Trigonal La2S2Po from first principles

The starting structure is a guess, made by putting other elements into another crystal's structure, with its cell estimated from like compounds, by learned potentials and a fit to DFT's volumes.

How was it computed?
Structure relaxed by r2SCAN in the program VASP. Relaxed separately: PBEsol (VASP) and SOGGA (VASP).

Computing times, on virtual CPUs of a shared Intel Xeon server
Method | k-points | One run
r2SCAN (VASP) | 6×6×3 | 2.1 min on 1 CPU
PBEsol (VASP) | 6×6×3 | 37 s on 1 CPU
SOGGA (VASP) | 6×6×3 | 64 s on 1 CPU
revTPSS (VASP) | 6×6×3 | 3.8 min on 1 CPU
B3LYP (VASP) | 4×4×2 | 1.9 min on 6 CPUs
HSE06 (VASP) | 3×3×2 | 77 s on 8 CPUs
One run is the wall time to compute the 5-atom cell from scratch, at fixed geometry with those k-points, plus any analysis of its bands, orbitals and charges, which differs between methods. Semilocal runs correct the energies, forces and stresses of HSE06 (VASP) for a coarse k-mesh, and a single run's time leaves them out.

The formation energy's elemental references include the S8 molecule. SOGGA is a GGA for solids, which keeps the gradient expansion to second order.

What does the calculation predict?
Formation energy (eV/atom): r2SCAN gives −2.264, PBEsol gives −1.947, SOGGA gives −1.903
Mean static permittivity: PBEsol gives 16.1, SOGGA gives 16.0
Bulk modulus (GPa): PBEsol gives 57, SOGGA gives 58
Long-wavelength refractive index: PBEsol gives 2.87, SOGGA gives 2.90
Shear modulus (GPa): PBEsol gives 24, SOGGA gives 24

What is known of its stability?
At 0 K, PBEsol finds no imaginary vibration at the zone centre.

Where are the atoms?
data_La2S2Po
_symmetry_space_group_name_H-M 'P-3m1'
_symmetry_Int_Tables_number 164
_cell_length_a 4.76
_cell_length_b 4.76
_cell_length_c 7.979
_cell_angle_alpha 90
_cell_angle_beta 90
_cell_angle_gamma 120
loop_
_atom_site_label
_atom_site_fract_x
_atom_site_fract_y
_atom_site_fract_z
S1 0.6667 0.3333 0.3651
La1 0.3333 0.6667 0.2723
Po1 0 0 0

La has 3 Po at 3.50 and 4 S at 2.85 to 2.89 Å.